Relaxed surfaces of ThNi2O4 (P4/nmm)

Miller indices refer to the conventional cell with roughly a = 4.1 Å, c = 10.0 Å. A slab's termination, or an adsorbate's site, needn't be the most stable one. Unless it was free, the lattice is the bulk crystal's, which may come from another functional.

A (001) slab (16 Ni, 32 O and 8 Th atoms, net moment 2 μB), relaxed in r2SCAN+U with the first 28 atoms held:
56
Lattice="5.7398 0 0 0 5.7377 0 0 0 33.5917" pbc="T T F"
O 0 0.01 12.87
O 2.87 0.01 12.87
O 0 2.879 12.87
O 2.87 2.879 12.87
Th 1.435 1.446 14.262
Th 4.305 4.315 14.262
O 2.871 0.013 15.607
O 5.739 0.013 15.607
O 0.001 2.882 15.607
O 2.869 2.882 15.607
Ni 4.305 1.444 15.828
Ni 1.435 4.313 15.828
Ni 0.002 0.016 17.846
Ni 2.868 0.016 17.846
O 4.305 1.453 17.764
Ni 2.871 2.885 17.846
Ni 5.738 2.885 17.846
O 1.435 4.322 17.764
O 1.435 1.447 17.929
O 4.305 4.316 17.929
Ni 1.435 1.457 19.865
Ni 4.305 4.325 19.865
O 2.871 0.019 20.086
O 5.739 0.019 20.086
O 0.001 2.887 20.086
O 2.869 2.887 20.086
Th 4.305 1.455 21.431
Th 1.435 4.323 21.431
O 4.305 1.433 7.756
O 1.435 4.302 7.756
O 1.435 1.432 7.955
Ni 0 2.868 7.95
Ni 2.87 2.868 7.95
O 4.305 4.3 7.955
Ni 0 5.736 7.95
Ni 2.869 5.736 7.95
Ni 1.435 1.447 9.903
Ni 4.305 4.316 9.903
O 2.871 0.007 10.138
O 5.739 0.007 10.138
O 0.001 2.876 10.138
O 2.869 2.876 10.138
Th 4.305 1.444 11.477
Th 1.435 4.312 11.477
O 0.004 0.018 22.824
O 2.866 0.018 22.824
O 0.001 2.892 22.822
O 2.869 2.892 22.822
Th 1.435 1.455 24.208
Th 4.305 4.328 24.216
O 2.886 0.051 25.575
O 5.723 0.051 25.575
O 2.882 2.882 25.575
O 5.728 2.882 25.575
Ni 4.305 1.46 25.816
Ni 1.435 4.344 25.945

A (102) slab (32 Ni, 64 O and 16 Th atoms), relaxed in r2SCAN+U:
112
Lattice="8.1158 0 0 0.0043 12.8477 0 0 0 26.9381" pbc="T T F"
O 2.028 1.279 7.962
O 6.086 1.279 7.962
O 2.038 4.551 8.023
O 6.096 4.551 8.023
O 2.036 10.85 8.048
O 6.094 10.851 8.048
Ni 4.049 1.368 8.074
Ni 8.107 1.368 8.074
O 0.008 7.661 8.165
O 4.066 7.661 8.165
Ni 4.059 11.028 8.18
Ni 8.117 11.028 8.18
Th 0.009 5.422 8.772
Th 4.066 5.422 8.772
Th 2.036 8.707 9.006
Th 6.094 8.707 9.006
Ni 2.04 2.888 9.086
Ni 6.098 2.888 9.086
O 0.008 2.976 9.279
O 4.066 2.976 9.279
O 0.011 12.638 9.252
O 4.069 12.638 9.252
Ni 2.036 12.674 9.33
Ni 6.094 12.674 9.33
O 2.037 6.504 9.781
O 6.095 6.504 9.781
O 0.008 9.821 9.79
O 4.065 9.821 9.79
O 2.038 1.833 10.918
O 6.096 1.833 10.917
Ni 0.011 11.54 11.044
Ni 4.069 11.54 11.044
O 0.01 5.109 11.125
O 4.067 5.109 11.126
O 2.037 11.619 11.073
O 6.095 11.619 11.073
O 2.038 8.602 11.374
O 6.096 8.602 11.374
Ni 0.006 8.697 11.493
Ni 4.064 8.697 11.493
Th 0.01 2.802 11.771
Th 4.067 2.802 11.771
Th 2.038 6.217 12.108
Th 6.096 6.217 12.108
Ni 2.04 0.312 12.242
Ni 6.098 0.312 12.242
O 0.008 0.451 12.387
O 4.066 0.451 12.387
O 0.014 10.251 12.639
O 4.072 10.251 12.639
O 2.039 3.912 12.744
O 6.096 3.912 12.744
Ni 2.04 10.309 12.665
Ni 6.098 10.309 12.665
O 0.01 7.237 12.92
O 4.068 7.237 12.92
O 2.044 12.063 14.018
O 6.101 12.063 14.018
O 0.011 2.54 14.194
O 4.069 2.54 14.194
Ni 0.013 8.992 14.273
O 2.039 9.049 14.299
Ni 4.071 8.992 14.273
O 6.097 9.049 14.299
O 2.041 6.001 14.551
O 6.099 6.001 14.551
Ni 0.009 6.141 14.696
Ni 4.067 6.141 14.696
Th 0.011 0.236 14.83
Th 4.069 0.236 14.83
Th 2.04 3.651 15.167
Th 6.098 3.651 15.167
Ni 2.047 10.603 15.445
Ni 6.105 10.603 15.445
O 0.015 10.699 15.564
O 4.073 10.699 15.564
O 2.04 1.343 15.813
O 6.097 1.343 15.813
O 0.016 7.681 15.865
O 4.074 7.681 15.865
Ni 2.043 7.76 15.894
Ni 6.101 7.76 15.894
O 0.011 4.62 16.021
O 4.069 4.62 16.021
O 2.046 9.479 17.148
O 6.104 9.479 17.148
O 0.017 12.796 17.157
O 4.075 12.796 17.157
Ni 0.018 6.626 17.608
Ni 4.076 6.626 17.608
O 2.041 3.477 17.659
O 6.099 3.477 17.659
O 2.042 6.663 17.686
O 6.1 6.663 17.686
Ni 0.009 3.564 17.852
Ni 4.067 3.564 17.852
Th 0.018 10.593 17.933
Th 4.076 10.593 17.933
Th 2.041 1.031 18.167
Th 6.099 1.031 18.167
Ni 2.052 8.272 18.758
Ni 6.11 8.273 18.758
O 2.046 11.64 18.773
O 6.104 11.64 18.773
O 0.011 1.901 18.916
O 4.069 1.901 18.915
Ni 2.058 5.084 18.864
Ni 6.116 5.084 18.864
O 0.017 8.45 18.89
O 4.075 8.45 18.89
O 0.021 5.173 18.976
O 4.079 5.173 18.976

A (101) slab (24 Ni, 48 O and 12 Th atoms), relaxed in r2SCAN+U:
84
Lattice="8.1158 0 0 4.0638 10.7519 0 0 0 26.7002" pbc="T T F"
O 2.033 0.011 7.838
O 6.091 0.011 7.838
Ni 4.065 0.404 7.958
Ni 8.123 0.404 7.958
O 4.061 2.229 8.553
O 8.119 2.229 8.553
Ni 2.026 2.466 8.7
Ni 6.084 2.466 8.7
O 4.068 7.646 8.83
O 8.126 7.646 8.83
Th 6.098 8.953 9.255
Th 10.156 8.953 9.255
O 2.035 4.406 9.46
O 6.093 4.406 9.46
O 4.069 10.229 9.747
O 8.127 10.229 9.747
Th 4.067 5.658 10.029
Th 8.125 5.658 10.029
Ni 4.065 1.546 10.498
Ni 8.122 1.546 10.498
O 2.034 1.657 10.543
O 6.092 1.657 10.543
O 6.097 6.882 10.627
O 10.155 6.882 10.627
Ni 2.039 3.457 11.264
Ni 6.097 3.457 11.264
O 4.065 3.62 11.359
O 8.123 3.62 11.359
O 6.099 9.458 11.569
O 10.157 9.458 11.569
Ni 4.068 9.66 11.68
Ni 8.126 9.66 11.68
O 4.067 0.713 12.384
O 8.125 0.713 12.384
Ni 2.035 0.806 12.404
Ni 6.093 0.806 12.404
O 4.069 6.134 12.399
O 8.127 6.134 12.399
Th 6.098 7.437 12.961
Th 10.156 7.437 12.961
O 2.038 2.856 13.238
O 6.096 2.856 13.238
O 4.07 8.675 13.462
O 8.128 8.675 13.462
Th 4.068 4.094 13.739
Th 8.126 4.094 13.739
O 2.035 0.066 14.316
O 6.093 0.066 14.316
O 2.04 5.397 14.302
O 6.098 5.397 14.302
Ni 4.073 10.724 14.297
Ni 8.131 10.724 14.297
Ni 2.041 1.871 15.02
Ni 6.099 1.871 15.02
O 4.067 2.073 15.131
O 8.125 2.073 15.131
O 6.101 7.911 15.342
O 10.159 7.911 15.342
Ni 4.07 8.073 15.436
Ni 8.128 8.073 15.436
O 4.07 4.649 16.073
O 8.128 4.649 16.073
O 4.074 9.874 16.157
O 8.132 9.874 16.157
Ni 6.102 9.985 16.202
Ni 10.16 9.985 16.202
Th 6.099 5.872 16.671
Th 10.157 5.872 16.671
O 2.04 1.302 16.953
O 6.098 1.302 16.953
O 4.073 7.124 17.24
O 8.131 7.124 17.24
Th 4.069 2.578 17.445
Th 8.127 2.578 17.445
O 2.041 3.885 17.87
O 6.099 3.885 17.87
Ni 4.082 9.065 18
Ni 8.14 9.065 18
O 6.106 9.302 18.147
O 10.164 9.302 18.147
Ni 2.038 0.374 18.742
Ni 6.096 0.374 18.742
O 4.07 0.768 18.862
O 8.128 0.768 18.862

A (103) slab (40 Ni, 80 O and 20 Th atoms), relaxed in r2SCAN+U with the first 56 atoms held:
140
Lattice="8.1158 0 0 4.0607 15.7308 0 0 0 29.2923" pbc="T T F"
Ni 4.065 6.604 12.22
Ni 8.123 6.604 12.22
Th 2.039 4.043 12.29
Th 6.096 4.043 12.29
O 2.038 1.591 12.496
O 6.096 1.591 12.496
Ni 4.07 9.455 12.497
Ni 8.128 9.455 12.497
O 6.096 9.507 12.561
O 10.154 9.507 12.561
O 6.1 12.445 12.945
O 10.158 12.445 12.945
O 4.068 4.896 13.331
O 8.126 4.896 13.331
O 4.072 7.834 13.715
O 8.13 7.834 13.715
O 0.011 0.019 13.78
O 4.069 0.019 13.78
Ni 2.04 7.886 13.779
Ni 6.098 7.886 13.779
Th 4.071 13.297 13.986
Th 8.129 13.297 13.986
Ni 6.103 10.737 14.056
Ni 10.16 10.737 14.056
O 4.071 10.875 14.228
O 8.129 10.875 14.228
O 2.041 3.324 14.615
O 6.099 3.324 14.615
Ni 4.067 3.462 14.788
Ni 8.125 3.462 14.788
Th 2.04 0.901 14.858
Th 6.098 0.901 14.858
Ni 4.072 6.313 15.064
Ni 8.13 6.313 15.064
O 2.04 6.365 15.129
O 6.098 6.365 15.129
O 6.101 14.179 15.064
O 10.159 14.179 15.064
O 6.101 9.303 15.513
O 10.159 9.303 15.513
O 4.07 1.753 15.898
O 8.127 1.753 15.898
Ni 2.041 4.743 16.347
O 4.073 4.692 16.282
Ni 6.099 4.743 16.347
O 8.131 4.692 16.282
O 4.073 12.608 16.348
O 8.131 12.608 16.348
Ni 2.046 7.594 16.624
Ni 6.104 7.594 16.624
Th 4.073 10.155 16.553
Th 8.131 10.155 16.553
O 4.072 7.733 16.796
O 8.13 7.733 16.796
O 2.042 0.181 17.183
O 6.1 0.181 17.183
O 2.038 2.922 8.084
O 6.096 2.922 8.084
O 4.066 6.147 8.775
O 8.124 6.147 8.775
Ni 2.038 1.176 8.887
Ni 6.096 1.176 8.887
Th 4.067 3.757 8.942
Th 8.125 3.757 8.942
O 4.067 1.353 9.128
O 8.125 1.353 9.128
O 6.095 9.356 9.369
O 10.153 9.356 9.369
Ni 4.06 9.534 9.556
Ni 8.118 9.534 9.556
Th 2.037 7.036 9.76
Th 6.095 7.036 9.76
O 6.09 12.562 9.944
O 10.148 12.562 9.944
O 2.037 4.695 10.057
O 6.095 4.695 10.057
Ni 4.053 12.627 10.064
Ni 8.111 12.627 10.064
O 6.099 15.652 10.397
O 10.157 15.652 10.397
O 4.067 7.999 10.801
O 8.125 7.999 10.801
O 4.069 10.875 10.96
O 8.127 10.875 10.96
Ni 6.093 10.9 11.073
Ni 10.151 10.9 11.073
O 4.067 3.155 11.213
O 8.125 3.155 11.213
Th 4.068 0.738 11.401
Th 8.126 0.738 11.401
Ni 6.103 13.876 11.381
Ni 10.161 13.876 11.381
O 4.069 13.975 11.569
O 8.126 13.975 11.569
O 2.039 6.486 12.062
O 6.097 6.486 12.062
Ni 4.066 0.323 17.34
Ni 8.124 0.323 17.34
Th 6.102 13.481 17.474
Th 10.16 13.481 17.474
Ni 4.076 3.254 17.732
Ni 8.134 3.254 17.732
O 6.102 11.064 17.677
O 10.16 11.064 17.677
O 2.044 3.264 17.837
O 6.102 3.264 17.837
O 2.045 6.16 18.02
O 6.103 6.16 18.02
O 4.074 14.342 18.478
O 8.132 14.342 18.478
O 4.074 9.433 18.767
O 8.132 9.433 18.767
Ni 2.047 1.493 18.85
Ni 6.104 1.493 18.85
O 4.077 1.567 18.852
O 8.135 1.567 18.852
Th 4.075 7.08 19.058
Th 8.133 7.08 19.058
Ni 2.051 4.586 19.246
Ni 6.109 4.586 19.246
O 4.075 4.768 19.429
O 8.132 4.768 19.429
Th 6.104 10.288 19.939
Th 10.162 10.288 19.939
O 6.106 12.8 19.86
O 10.164 12.8 19.86
O 6.104 7.958 20.066
O 10.162 7.958 20.066
Ni 4.073 12.816 20.122
Ni 8.131 12.816 20.122
Ni 4.081 15.728 20.125
Ni 8.139 15.728 20.125
O 2.047 0.194 20.306
O 6.105 0.194 20.306
O 4.075 11.002 20.85
O 8.133 11.002 20.85
Ni 6.121 14.268 21.302
Ni 10.179 14.268 21.302
O 4.086 14.246 21.431
O 8.143 14.246 21.431
